Relaxed point defects in Ge2Li4CdTeSe6 (Cc)

Each is one defect in a periodic cell, named by the atoms that it adds and removes. Nearby atoms may have rearranged, and its site needn't be the most stable one. Unless it was free, the lattice is the bulk crystal's, which may come from another functional.

Li in place of one Se atom (Cd4Ge8Li17Se23Te4, charge +1), relaxed in r2SCAN+rVV10:
56
Lattice="-9.1688 -3.5419 -0.0214 0.7462 0 -10.7189 9.1688 -10.6257 0.0214" pbc="T T T"
Ge 0.648 -11.824 -10.706
Se 3.976 -8 -10.353
Ge -4.49 -2.809 -10.2
Ge 4.652 -5.808 -9.996
Se -1.296 -5.796 -9.881
Se 7.841 -9.213 -9.823
Cd -0.991 -1.134 -9.183
Te 2.641 -11.886 -9.065
Cd -0.737 -8.363 -9.122
Te 2.598 -4.453 -9.012
Li -5.988 -5.282 -8.273
Se -3.019 -9.222 -8.195
Li 3.209 -9.192 -8.232
Se -3.126 -2.197 -8.21
Li 6.846 -8.068 -7.701
Li -2.294 -4.483 -7.727
Se 0.967 -0.995 -7.323
Se 1.07 -8.161 -7.218
Li 1.748 -12.873 -6.6
Se -4.168 -5.835 -6.633
Li 1.83 -5.844 -6.635
Se 5.037 -9.436 -6.539
Se -0.25 -4.455 -6.194
Se -0.311 -11.484 -6.083
Li -3.636 -8.214 -5.95
Li 5.582 -11.824 -5.912
Ge 0.318 -2.276 -5.476
Ge 0.276 -9.333 -5.333
Se 3.654 -6.009 -4.962
Se -5.545 -2.475 -4.97
Ge 4.257 -8.25 -4.707
Ge -4.937 -4.697 -4.748
Se -1.625 -8.306 -4.323
Se -1.491 -1.271 -4.334
Cd -1.146 -5.674 -4.107
Cd 8.026 -9.216 -3.931
Te 2.232 -2.53 -3.703
Te 2.21 -9.492 -3.596
Se 5.756 -8.487 -2.873
Se -3.395 -4.931 -2.911
Li 2.952 -12.131 -2.755
Li 2.867 -5.195 -2.765
Li -2.739 -2.533 -2.365
Li -2.731 -9.72 -2.306
Li 0.365 -1.11 -2.229
Se 0.665 -12.841 -1.979
Se 0.525 -5.876 -1.931
Li -1.872 -7.116 -1.469
Li 1.361 -8.182 -1.252
Se 4.72 -11.868 -1.089
Se -4.489 -8.105 -1.149
Se -0.664 -9.57 -0.616
Li 5.063 -9.445 -0.623
Li -4.335 -5.528 -0.564
Se -0.837 -2.504 -0.583
Ge -0.135 -4.644 -0.009

Li in place of one Se atom (Cd4Ge8Li17Se23Te4, charge +3), loosely relaxed in r2SCAN+rVV10:
56
Lattice="-9.1688 -3.5419 -0.0214 0.7462 0 -10.7189 9.1688 -10.6257 0.0214" pbc="T T T"
Se 4.012 -8.156 -10.431
Ge 4.634 -5.944 -10.074
Se -1.393 -5.848 -9.973
Ge 4.729 -12.147 -9.79
Se 7.9 -9.231 -9.766
Cd -0.827 -8.388 -9.18
Te 2.499 -4.776 -9.052
Cd -0.669 -1.101 -9.135
Te 2.43 -11.766 -8.874
Se -3.087 -9.265 -8.249
Li 3.166 -8.95 -8.198
Se -2.972 -2.047 -8.151
Li -6.141 -5.921 -7.872
Li -2.277 -4.53 -7.889
Li 6.829 -8.055 -7.663
Se 0.953 -8.135 -7.259
Se 1.111 -0.962 -7.199
Se 5.001 -9.453 -6.602
Li 1.74 -5.899 -6.559
Se -4.062 -5.76 -6.59
Li 1.789 -12.906 -6.264
Se -0.275 -4.383 -6.271
Se -0.285 -11.507 -6.109
Li -3.637 -8.192 -6.02
Li 5.656 -11.718 -5.768
Ge 0.239 -9.332 -5.371
Ge 0.353 -2.281 -5.412
Se 3.674 -6.003 -5.038
Ge 4.243 -8.244 -4.777
Se -5.405 -2.428 -4.844
Ge -4.881 -4.685 -4.684
Se -1.677 -8.343 -4.372
Cd -1.198 -5.717 -4.26
Se -1.441 -1.279 -4.257
Cd 8.067 -9.225 -3.96
Te 2.303 -2.581 -3.685
Te 2.166 -9.406 -3.629
Se 5.768 -8.54 -2.972
Se -3.342 -4.932 -2.866
Li 2.774 -11.987 -2.814
Li 2.811 -5.327 -2.832
Li -2.746 -9.779 -2.398
Li -2.632 -2.577 -2.299
Li 0.44 -1.199 -2.191
Se 0.458 -5.897 -2.017
Se 0.678 -12.912 -1.937
Li -1.912 -7.118 -1.653
Li 1.337 -8.158 -1.264
Se 4.64 -11.773 -1.17
Se -4.532 -8.285 -1.249
Se -0.698 -9.567 -0.691
Li 5.223 -9.299 -0.691
Li -4.309 -5.845 -0.726
Se -0.793 -2.523 -0.532
Ge -0.166 -11.777 -0.087
Ge -0.197 -4.732 -0.069

Li in place of one Se atom (Cd4Ge8Li17Se23Te4, charge -1), relaxed in r2SCAN+rVV10:
56
Lattice="-9.1688 -3.5419 -0.0214 0.7462 0 -10.7189 9.1688 -10.6257 0.0214" pbc="T T T"
Se 4.081 -8.117 -10.395
Se -5.18 -4.475 -10.445
Ge 4.72 -5.892 -10.164
Se 8.008 -9.24 -10.021
Se -1.168 -5.747 -9.965
Ge -4.653 -2.233 -9.89
Cd -0.58 -8.426 -9.55
Cd -0.572 -0.983 -9.207
Te 2.677 -4.547 -9.126
Te 2.714 -11.676 -8.513
Se -2.879 -9.131 -8.424
Se -2.735 -2.358 -8.418
Li 3.46 -9.059 -8.16
Li -5.93 -5.41 -8.221
Li 7.032 -7.964 -8.065
Li -2.078 -4.698 -7.676
Se 1.161 -8.071 -7.474
Se 1.085 -1.077 -7.167
Li 4.908 -11.778 -6.786
Li 1.802 -5.779 -6.745
Se -4.075 -5.845 -6.578
Se -0.115 -11.429 -6.473
Se 5.433 -9.303 -6.519
Li 1.904 -13.06 -6.237
Li -3.54 -8.263 -6.139
Se -0.162 -4.442 -6.088
Ge 0.365 -9.286 -5.63
Se 3.708 -5.991 -5.153
Ge -0.039 -2.109 -5.228
Ge 4.34 -8.19 -4.755
Se -5.109 -2.442 -4.842
Se -1.538 -8.396 -4.573
Ge -4.816 -4.783 -4.641
Cd 7.809 -9.13 -4.512
Cd -1.011 -5.818 -4.07
Te 2.265 -9.507 -3.82
Te 2.266 -2.441 -3.673
Li 2.94 -5.018 -2.99
Li -3.268 -2.38 -3.007
Li 2.659 -12.285 -2.876
Se 5.83 -8.412 -2.944
Se -3.2 -4.901 -2.87
Se 0.36 -13.237 -2.71
Li -2.391 -9.645 -2.385
Se 0.77 -5.862 -2.04
Li -7.807 -4.567 -1.499
Se -4.386 -8.384 -1.368
Li 1.476 -8.185 -1.367
Se 4.499 -11.827 -1.148
Se -0.405 -9.706 -0.874
Li -4.109 -6.012 -0.759
Se -0.694 -2.474 -0.766
Li 5.23 -9.458 -0.698
Ge 0.259 -12.092 -0.37
Ge -0.014 -4.666 -0.173
Li -3.025 -3.384 -0.142

Li in place of one Se atom (Cd4Ge8Li17Se23Te4, charge -3), loosely relaxed in r2SCAN+rVV10:
56
Lattice="-9.1688 -3.5419 -0.0214 0.7462 0 -10.7189 9.1688 -10.6257 0.0214" pbc="T T T"
Ge 0.666 -11.726 -10.698
Ge 0.316 -5.133 -10.357
Se 3.925 -8.102 -10.263
Ge -4.478 -2.75 -10.141
Se 7.878 -9.267 -9.945
Ge 4.752 -5.928 -9.921
Se -2.085 -5.836 -9.738
Cd -0.956 -8.153 -9.262
Cd -0.805 -1.225 -9.348
Te 2.656 -11.758 -9.044
Te 3.09 -4.244 -8.965
Li -5.671 -5.074 -8.339
Se -2.808 -9.625 -8.187
Li 3.246 -9.209 -8.165
Se -3.016 -2.068 -8.237
Li 7.056 -8.402 -7.684
Li -2.361 -4.472 -7.567
Se 1.132 -1.029 -7.611
Se 1.067 -8.208 -7.395
Li 1.888 -5.814 -6.906
Li 1.887 -13.034 -6.679
Se 5.073 -9.522 -6.486
Se -4.271 -5.806 -6.381
Se -0.158 -4.51 -6.336
Li -3.543 -8.238 -6.203
Se -0.145 -11.594 -6.056
Li 5.776 -11.902 -5.819
Ge 0.319 -9.344 -5.472
Ge 0.874 -2.358 -5.516
Se 3.711 -5.998 -5.142
Se -5.433 -2.464 -4.966
Ge 4.318 -8.211 -4.713
Se -1.553 -8.312 -4.513
Ge -4.741 -4.644 -4.41
Se -1.275 -1.322 -4.397
Cd -0.767 -5.708 -4.123
Cd 8.063 -9.363 -3.941
Te 2.237 -9.46 -3.655
Li 2.917 -5.015 -2.971
Se 5.852 -8.38 -2.903
Se -2.923 -4.776 -2.912
Li 2.961 -12.147 -2.795
Te -6.466 -5.607 -2.716
Li -2.414 -9.605 -2.381
Li -2.52 -2.404 -2.317
Li 0.199 -1.149 -2.285
Se 0.684 -12.836 -1.927
Se 0.716 -5.835 -1.947
Se -4.41 -8.582 -1.252
Li 1.429 -8.089 -1.309
Se 4.739 -11.867 -1.125
Li -4.181 -6.061 -1.093
Li 1.708 -3.698 -0.829
Li 5.026 -9.406 -0.69
Se -0.578 -9.486 -0.606
Se -0.686 -2.763 -0.548

Li in place of one Se atom (Cd4Ge8Li17Se23Te4, charge +2, atomic moments summing to 0.6 μB), relaxed in r2SCAN+rVV10:
56
Lattice="-9.1688 -3.5419 -0.0214 0.7462 0 -10.7189 9.1688 -10.6257 0.0214" pbc="T T T"
Se 3.98 -8.054 -10.408
Ge -4.525 -2.243 -10.053
Ge 4.645 -5.862 -10.044
Se -1.346 -5.821 -9.924
Se 7.877 -9.223 -9.77
Cd -0.779 -8.383 -9.164
Cd -0.848 -1.137 -9.17
Te 2.542 -11.665 -8.969
Te 2.541 -4.639 -9.021
Se -3.05 -9.244 -8.229
Li 3.212 -8.952 -8.191
Se -3.052 -2.126 -8.19
Li -6.094 -5.661 -8.043
Li -2.276 -4.489 -7.793
Li 6.835 -8.066 -7.666
Se 1.021 -0.97 -7.271
Se 0.991 -8.146 -7.226
Se 5.017 -9.462 -6.563
Li 1.805 -5.882 -6.568
Se -4.099 -5.818 -6.605
Li 1.761 -12.855 -6.525
Se -0.245 -4.421 -6.237
Se -0.321 -11.5 -6.066
Li -3.629 -8.222 -5.977
Li 5.601 -11.798 -5.835
Ge 0.335 -2.273 -5.447
Ge 0.254 -9.341 -5.338
Se 3.689 -6.035 -4.976
Se -5.516 -2.467 -4.953
Ge 4.263 -8.281 -4.718
Ge -4.917 -4.692 -4.729
Se -1.649 -8.318 -4.333
Se -1.468 -1.269 -4.298
Cd -1.175 -5.688 -4.195
Cd 8.088 -9.217 -3.891
Te 2.267 -2.553 -3.695
Te 2.19 -9.475 -3.604
Se 5.771 -8.557 -2.897
Se -3.366 -4.902 -2.903
Li 2.9 -12.086 -2.793
Li 2.828 -5.259 -2.799
Li -2.782 -9.763 -2.373
Li -2.671 -2.537 -2.309
Li 0.352 -1.151 -2.268
Se 0.487 -5.895 -1.977
Se 0.709 -12.892 -1.912
Li -1.888 -7.13 -1.592
Li 1.327 -8.188 -1.263
Se 4.724 -11.751 -1.169
Se -4.516 -8.18 -1.21
Se -0.715 -9.582 -0.672
Li -4.26 -5.706 -0.672
Li 5.146 -9.336 -0.601
Se -0.782 -2.513 -0.56
Ge -0.126 -11.792 -0.011
Ge -0.164 -4.697 -0.041

Li in place of one Te atom (Cd4Ge8Li17Se24Te3, charge +1), relaxed in r2SCAN+rVV10:
56
Lattice="-9.1688 -3.5419 -0.0214 0.7462 0 -10.7189 9.1688 -10.6257 0.0214" pbc="T T T"
Ge 1.052 -11.776 -10.457
Se -5.254 -4.601 -10.433
Se 3.946 -8.23 -10.328
Ge -4.092 -2.664 -10.303
Ge 4.607 -5.972 -10.176
Se 8.025 -9.257 -9.852
Se -1.273 -5.8 -9.868
Cd -0.761 -8.394 -9.459
Cd -0.707 -1.116 -9.369
Te 2.571 -4.7 -9.049
Li 2.874 -9.896 -8.494
Se -3.02 -9.365 -8.383
Se -2.902 -2.312 -8.383
Li -5.865 -5.617 -8.197
Li 6.951 -8.241 -7.81
Li 3.905 -7.376 -7.671
Li -2.219 -4.677 -7.725
Se 1.069 -8.421 -7.433
Se 1.073 -1.279 -7.366
Se 4.901 -9.53 -6.746
Li 1.524 -6.044 -6.68
Se -4.063 -5.981 -6.576
Li 1.621 -13.205 -6.443
Li 5.588 -11.874 -6.099
Se -0.324 -11.689 -6.102
Li -3.594 -8.394 -6.087
Se -0.347 -4.58 -6.019
Ge 0.276 -9.505 -5.474
Ge 0.284 -2.384 -5.447
Se 3.607 -6.218 -5.253
Se -5.474 -2.553 -5.153
Ge 4.207 -8.448 -4.766
Ge -4.882 -4.78 -4.762
Se -1.611 -8.477 -4.521
Se -1.584 -1.286 -4.541
Cd -1.198 -5.922 -3.886
Cd 8.13 -9.363 -3.804
Te 2.167 -9.625 -3.656
Te 2.223 -2.5 -3.688
Li 2.839 -5.183 -3.054
Se 5.746 -8.566 -2.984
Li 2.839 -12.332 -2.946
Se -3.397 -4.885 -2.903
Li -2.544 -2.522 -2.492
Li -2.551 -9.763 -2.386
Se 0.669 -5.937 -1.986
Se 0.702 -12.944 -1.893
Li -7.853 -4.638 -1.466
Se -4.53 -8.426 -1.36
Li 1.297 -8.252 -1.279
Se 4.65 -11.822 -1.243
Se -0.617 -9.72 -0.754
Li -4.044 -6.03 -0.732
Se -0.639 -2.561 -0.737
Li 5.259 -9.38 -0.597
Ge -0.124 -4.767 -0.106

Li in place of one Te atom (Cd4Ge8Li17Se24Te3, charge +3), loosely relaxed in r2SCAN+rVV10:
56
Lattice="-9.1688 -3.5419 -0.0214 0.7462 0 -10.7189 9.1688 -10.6257 0.0214" pbc="T T T"
Se -5.296 -4.552 -10.421
Ge -4.063 -2.672 -10.297
Se 4.027 -8.219 -10.228
Ge 4.608 -5.926 -10.152
Se -1.283 -5.811 -9.842
Se 8.058 -9.412 -9.722
Cd -0.603 -1.453 -9.379
Cd -0.75 -8.321 -9.24
Te 2.564 -4.693 -9.028
Se -2.913 -2.272 -8.362
Li 3.155 -9.726 -8.277
Se -3.028 -9.283 -8.341
Li -5.861 -5.613 -8.19
Li 6.97 -8.055 -7.759
Li -2.227 -4.657 -7.691
Li 4.038 -7.227 -7.546
Se 1.195 -8.396 -7.413
Se 1.079 -1.257 -7.364
Se 5.075 -9.422 -6.608
Se -4.067 -5.96 -6.573
Li 1.584 -6.012 -6.64
Li 1.694 -13.246 -6.375
Se -0.178 -11.638 -6.25
Li 5.525 -11.876 -6.082
Li -3.588 -8.327 -6.033
Se -0.32 -4.604 -6.036
Ge 0.344 -9.473 -5.478
Ge 0.292 -2.414 -5.467
Se 3.634 -6.151 -5.15
Se -5.461 -2.559 -5.059
Ge 4.248 -8.359 -4.671
Ge -4.866 -4.8 -4.735
Se -1.55 -8.463 -4.566
Se -1.634 -1.397 -4.578
Cd 7.899 -9.447 -4.266
Cd -1.167 -5.896 -3.885
Te 2.225 -9.649 -3.663
Te 2.196 -2.482 -3.682
Li 2.751 -5.152 -2.979
Li 2.843 -12.305 -2.904
Se 5.841 -8.506 -2.921
Se -3.398 -4.969 -2.877
Li -2.63 -9.622 -2.511
Li -2.635 -2.593 -2.526
Se 0.518 -13.058 -2.143
Se 0.649 -6.099 -1.944
Li -7.886 -4.727 -1.43
Se -4.558 -8.402 -1.345
Li 1.531 -8.332 -1.292
Se 4.649 -11.822 -1.235
Se -0.648 -2.683 -0.836
Se -0.633 -9.614 -0.732
Li -4.079 -6.026 -0.679
Ge -0.601 -11.874 -0.565
Li 5.221 -9.41 -0.59
Ge -0.105 -4.866 -0.101

Li in place of one Te atom (Cd4Ge8Li17Se24Te3, charge -1), relaxed in r2SCAN+rVV10:
56
Lattice="-9.1688 -3.5419 -0.0214 0.7462 0 -10.7189 9.1688 -10.6257 0.0214" pbc="T T T"
Ge 0.953 -11.755 -10.51
Se 3.984 -8.211 -10.371
Se -5.265 -4.335 -10.293
Ge 4.616 -5.951 -10.17
Se 7.952 -9.27 -9.936
Se -1.245 -5.803 -9.855
Ge 4.379 -12.587 -9.756
Cd -0.758 -8.394 -9.502
Cd -0.854 -1.151 -9.375
Te 2.576 -4.71 -9.005
Li 2.977 -10.365 -8.689
Se -2.988 -9.405 -8.386
Li -5.904 -5.523 -8.261
Se -2.837 -2.309 -8.26
Li 6.964 -8.301 -7.852
Li 3.809 -7.578 -7.751
Li -2.268 -4.617 -7.741
Se 1.177 -8.606 -7.546
Se 1.033 -1.226 -7.341
Li 1.468 -6.157 -6.786
Se 4.951 -9.585 -6.715
Se -4.109 -5.988 -6.581
Li 1.702 -13.213 -6.382
Li 5.717 -11.956 -6.093
Se -0.302 -11.75 -6.105
Li -3.634 -8.407 -6.131
Se -0.306 -4.569 -6.04
Ge 0.34 -9.56 -5.525
Ge 0.275 -2.351 -5.428
Se 3.541 -6.239 -5.31
Se -5.418 -2.549 -5.061
Ge 4.234 -8.441 -4.79
Se -1.54 -8.419 -4.662
Ge -4.873 -4.796 -4.735
Se -1.598 -1.366 -4.4
Cd -1.128 -5.879 -3.905
Cd 8.1 -9.426 -3.792
Te 2.219 -9.686 -3.685
Te 2.201 -2.446 -3.636
Li 2.873 -5.122 -3.062
Se 5.797 -8.359 -3.032
Se -3.369 -4.99 -2.895
Li 2.987 -12.394 -2.76
Li -2.592 -9.537 -2.471
Li -2.701 -2.568 -2.26
Se 0.712 -5.941 -1.984
Se 0.707 -12.928 -1.927
Se -4.555 -8.254 -1.285
Li 1.325 -8.277 -1.319
Li -7.785 -4.582 -1.245
Se 4.695 -11.809 -1.112
Se -0.663 -9.663 -0.854
Li 5.225 -9.44 -0.772
Se -0.603 -2.576 -0.727
Li -4.2 -5.732 -0.572
Ge -0.1 -4.765 -0.094

Li in place of one Te atom (Cd4Ge8Li17Se24Te3, charge -3), loosely relaxed in r2SCAN+rVV10:
56
Lattice="-9.1688 -3.5419 -0.0214 0.7462 0 -10.7189 9.1688 -10.6257 0.0214" pbc="T T T"
Ge 1.002 -11.73 -10.593
Se 4.129 -8.141 -10.461
Se -5.22 -4.426 -10.283
Ge 4.687 -5.898 -10.179
Se 8.007 -9.244 -9.891
Se -1.243 -5.807 -9.923
Ge 4.415 -12.703 -9.651
Cd -0.645 -8.415 -9.646
Cd -0.907 -1.147 -9.39
Te 2.582 -4.734 -9.012
Li 2.962 -10.523 -8.639
Se -2.921 -9.276 -8.41
Li -5.951 -5.587 -8.271
Se -2.78 -2.411 -8.172
Se 1.362 -8.658 -8.022
Li 3.724 -7.72 -7.896
Li 7.03 -8.211 -7.772
Li -2.174 -4.723 -7.707
Se 1.012 -1.264 -7.33
Li 1.407 -6.383 -6.924
Se 4.973 -9.61 -6.731
Se -4.146 -5.948 -6.588
Li 1.554 -13.188 -6.327
Li 5.708 -11.953 -6.061
Se -0.218 -11.497 -6.142
Li -3.785 -8.412 -6.095
Se -0.278 -4.676 -5.947
Ge 0.339 -9.119 -5.492
Se 3.438 -6.378 -5.364
Ge 0.261 -2.416 -5.424
Se -5.506 -2.515 -5.067
Ge 4.182 -8.562 -4.75
Ge -4.896 -4.744 -4.744
Se -1.982 -8.453 -4.433
Se -1.534 -1.28 -4.419
Cd -0.923 -12.769 -3.973
Cd -1.307 -6.047 -3.846
Te 2.229 -2.499 -3.658
Te 2.33 -9.802 -3.483
Se 5.866 -8.464 -3.082
Li 2.89 -5.211 -3.137
Se -3.388 -4.754 -2.902
Li 3.068 -12.361 -2.674
Li -2.744 -9.651 -2.419
Li -2.608 -2.412 -2.283
Se 0.736 -13.012 -1.956
Se 0.69 -5.952 -2.014
Se -4.567 -8.222 -1.351
Li 1.373 -8.307 -1.308
Li -7.723 -4.633 -1.266
Se -0.681 -9.74 -1.026
Se 4.774 -11.853 -0.944
Li 5.315 -9.44 -0.791
Li -4.153 -5.739 -0.679
Se -0.558 -2.559 -0.712
Ge -0.074 -4.773 -0.113

Li in place of one Te atom (Cd4Ge8Li17Se24Te3, charge +2, atomic moments summing to 0.6 μB), relaxed in r2SCAN+rVV10:
56
Lattice="-9.1688 -3.5419 -0.0214 0.7462 0 -10.7189 9.1688 -10.6257 0.0214" pbc="T T T"
Se -5.284 -4.577 -10.423
Se 3.962 -8.216 -10.276
Ge -4.064 -2.68 -10.302
Ge 4.608 -5.947 -10.156
Se -1.276 -5.794 -9.871
Se 7.934 -9.361 -9.826
Cd -0.759 -8.349 -9.357
Cd -0.651 -1.262 -9.369
Te 2.572 -4.688 -9.036
Se -3.015 -9.342 -8.357
Se -2.899 -2.307 -8.372
Li 3.003 -9.731 -8.335
Li -5.838 -5.621 -8.188
Li 6.957 -8.174 -7.784
Li -2.205 -4.671 -7.715
Li 4.005 -7.278 -7.601
Se 1.098 -8.37 -7.395
Se 1.096 -1.282 -7.364
Se 4.965 -9.479 -6.687
Li 1.575 -6.004 -6.651
Se -4.04 -5.973 -6.572
Li 1.646 -13.244 -6.381
Se -0.248 -11.653 -6.194
Li 5.562 -11.873 -6.098
Li -3.581 -8.365 -6.057
Se -0.327 -4.6 -6.024
Ge 0.29 -9.48 -5.46
Ge 0.297 -2.409 -5.458
Se 3.629 -6.184 -5.198
Se -5.459 -2.555 -5.118
Ge -4.859 -4.785 -4.754
Ge 4.214 -8.411 -4.723
Se -1.605 -1.349 -4.572
Se -1.598 -8.479 -4.504
Cd 8.013 -9.408 -4.051
Cd -1.184 -5.913 -3.88
Te 2.182 -9.636 -3.654
Te 2.231 -2.497 -3.702
Se 5.777 -8.553 -2.967
Li 2.821 -5.161 -3.015
Li 2.824 -12.34 -2.933
Se -3.391 -4.913 -2.889
Li -2.564 -2.548 -2.498
Li -2.605 -9.733 -2.439
Se 0.584 -13.018 -2.05
Se 0.676 -5.992 -1.973
Li -7.847 -4.677 -1.477
Se 4.64 -11.844 -1.254
Se -4.525 -8.421 -1.343
Li 1.383 -8.28 -1.28
Se -0.624 -2.6 -0.78
Se -0.644 -9.661 -0.743
Li -4.069 -6.024 -0.719
Li 5.177 -9.402 -0.64
Ge -0.073 -11.864 -0.085
Ge -0.107 -4.8 -0.109

Li in place of one Te atom (Cd4Ge8Li17Se24Te3, charge -2, atomic moments summing to 0.6 μB), relaxed in r2SCAN+rVV10:
56
Lattice="-9.1688 -3.5419 -0.0214 0.7462 0 -10.7189 9.1688 -10.6257 0.0214" pbc="T T T"
Ge 0.974 -11.742 -10.562
Se 4.048 -8.18 -10.408
Se -5.242 -4.384 -10.28
Ge 4.665 -5.931 -10.186
Se 7.97 -9.255 -9.946
Se -1.243 -5.8 -9.896
Ge 4.396 -12.649 -9.688
Cd -0.696 -8.397 -9.578
Cd -0.882 -1.136 -9.377
Te 2.592 -4.723 -9.034
Li 2.95 -10.444 -8.64
Se -2.943 -9.338 -8.412
Li -5.908 -5.584 -8.268
Se -2.804 -2.364 -8.215
Se 1.234 -8.594 -7.754
Li 6.968 -8.268 -7.846
Li 3.711 -7.659 -7.827
Li -2.208 -4.672 -7.728
Se 1.032 -1.285 -7.351
Li 1.455 -6.22 -6.844
Se 4.95 -9.592 -6.736
Se -4.113 -5.965 -6.577
Li 1.654 -13.257 -6.387
Se -0.283 -11.747 -6.166
Li 5.701 -11.947 -6.089
Li -3.689 -8.406 -6.132
Se -0.295 -4.631 -5.991
Ge 0.371 -9.484 -5.529
Ge 0.267 -2.397 -5.43
Se 3.515 -6.294 -5.344
Se -5.464 -2.529 -5.063
Ge 4.217 -8.495 -4.77
Ge -4.878 -4.765 -4.738
Se -1.699 -8.444 -4.613
Se -1.583 -1.357 -4.413
Cd 8.172 -9.384 -3.879
Cd -1.213 -5.98 -3.875
Te 2.215 -2.47 -3.648
Te 2.33 -9.736 -3.525
Se 5.857 -8.389 -3.069
Li 2.881 -5.166 -3.112
Se -3.376 -4.872 -2.891
Li 3.03 -12.374 -2.715
Li -2.626 -9.564 -2.498
Li -2.659 -2.49 -2.255
Se 0.706 -5.937 -1.999
Se 0.728 -12.972 -1.946
Li 1.358 -8.276 -1.32
Se -4.554 -8.249 -1.337
Li -7.75 -4.609 -1.25
Se 4.72 -11.829 -1.016
Se -0.657 -9.689 -0.943
Li 5.255 -9.433 -0.805
Se -0.582 -2.553 -0.717
Li -4.181 -5.744 -0.625
Ge -0.092 -4.757 -0.108

Li in place of one Ge atom (Cd4Ge7Li17Se24Te4, charge -3), loosely relaxed in r2SCAN+rVV10:
56
Lattice="-9.1688 -3.5419 -0.0214 0.7462 0 -10.7189 9.1688 -10.6257 0.0214" pbc="T T T"
Se 4.048 -8.159 -10.391
Se -5.228 -4.544 -10.424
Ge -4.514 -2.364 -10.091
Ge 4.623 -5.902 -9.964
Se 7.968 -9.285 -9.822
Se -1.378 -5.645 -9.755
Cd -0.68 -1.323 -9.517
Cd -0.904 -8.071 -9.34
Te 2.598 -11.705 -8.989
Te 2.618 -4.706 -8.988
Se -2.851 -9.483 -8.292
Li -5.923 -5.702 -8.266
Se -2.942 -2.12 -8.33
Li 3.244 -9.036 -8.229
Li -2.264 -4.54 -7.777
Li 7.006 -8.225 -7.678
Se 1.02 -8.255 -7.318
Se 1.036 -1.189 -7.349
Li 1.801 -13.092 -6.666
Li 1.811 -5.919 -6.698
Se -4.077 -5.839 -6.585
Se 5.06 -9.458 -6.549
Li -3.587 -8.3 -6.234
Li 5.552 -11.877 -6.051
Se -0.276 -4.541 -6.104
Se -0.195 -11.672 -6.035
Ge 0.291 -9.425 -5.431
Ge 0.317 -2.37 -5.448
Se 3.729 -6.027 -5.064
Se -5.504 -2.523 -5.05
Ge 4.289 -8.247 -4.709
Ge -4.855 -4.757 -4.689
Se -1.643 -8.455 -4.531
Se -1.61 -1.352 -4.514
Cd 8.043 -9.446 -3.903
Cd -0.994 -5.882 -3.883
Te 2.242 -9.535 -3.656
Te 2.223 -2.446 -3.623
Li 2.92 -12.145 -2.899
Se 5.846 -8.418 -2.904
Li 2.888 -5.185 -2.853
Se -3.314 -4.912 -2.905
Li -2.577 -9.57 -2.33
Li -2.511 -2.521 -2.274
Se 0.759 -5.958 -2.079
Se 0.707 -12.844 -1.984
Li 1.428 -8.121 -1.325
Li -7.868 -4.556 -1.332
Se 4.679 -11.819 -1.213
Se -4.473 -8.34 -1.178
Se -0.545 -2.441 -0.843
Se -0.594 -9.527 -0.666
Li 5.195 -9.41 -0.657
Li -3.99 -5.928 -0.578
Li -0.146 -4.764 -0.166
Ge -0.091 -11.732 -0.055

Li in place of one Ge atom (Cd4Ge7Li17Se24Te4, charge -2, atomic moments summing to 0.6 μB), loosely relaxed in r2SCAN+rVV10:
56
Lattice="-9.1688 -3.5419 -0.0214 0.7462 0 -10.7189 9.1688 -10.6257 0.0214" pbc="T T T"
Se 4.047 -8.135 -10.395
Se -5.203 -4.558 -10.407
Ge -4.518 -2.359 -10.086
Ge 4.633 -5.888 -9.968
Se 7.977 -9.298 -9.827
Se -1.412 -5.654 -9.718
Cd -0.692 -1.323 -9.501
Cd -0.847 -8.104 -9.32
Te 2.606 -11.699 -8.995
Te 2.586 -4.736 -9.001
Se -2.849 -9.454 -8.297
Li -5.948 -5.686 -8.26
Se -2.946 -2.11 -8.326
Li 3.262 -9.033 -8.226
Li 7.007 -8.218 -7.678
Li -2.28 -4.501 -7.731
Se 1.027 -1.184 -7.356
Se 1.043 -8.238 -7.312
Li 1.798 -13.085 -6.677
Li 1.825 -5.914 -6.651
Se -4.095 -5.852 -6.598
Se 5.069 -9.464 -6.547
Li -3.561 -8.301 -6.208
Se -0.271 -4.537 -6.132
Li 5.557 -11.88 -6.031
Se -0.189 -11.653 -6.038
Ge 0.305 -2.367 -5.455
Ge 0.304 -9.414 -5.429
Se 3.758 -6.031 -5.068
Se -5.517 -2.524 -5.051
Ge 4.311 -8.255 -4.707
Ge -4.872 -4.757 -4.708
Se -1.627 -8.446 -4.51
Se -1.601 -1.348 -4.491
Cd -1.038 -5.869 -3.953
Cd 8.051 -9.423 -3.91
Te 2.229 -9.487 -3.629
Te 2.222 -2.474 -3.646
Li 2.902 -12.136 -2.896
Se 5.853 -8.418 -2.895
Li 2.941 -5.187 -2.878
Se -3.323 -4.921 -2.931
Li -2.593 -9.571 -2.327
Li -2.568 -2.548 -2.316
Se 0.746 -5.877 -2.13
Se 0.702 -12.903 -1.962
Li 1.412 -8.073 -1.287
Li -7.826 -4.626 -1.328
Se 4.679 -11.827 -1.212
Se -4.472 -8.306 -1.169
Se -0.584 -2.501 -0.854
Se -0.597 -9.535 -0.679
Li 5.193 -9.413 -0.657
Li -3.993 -5.888 -0.629
Ge -0.076 -11.744 -0.055
Li -0.138 -4.873 -0.139
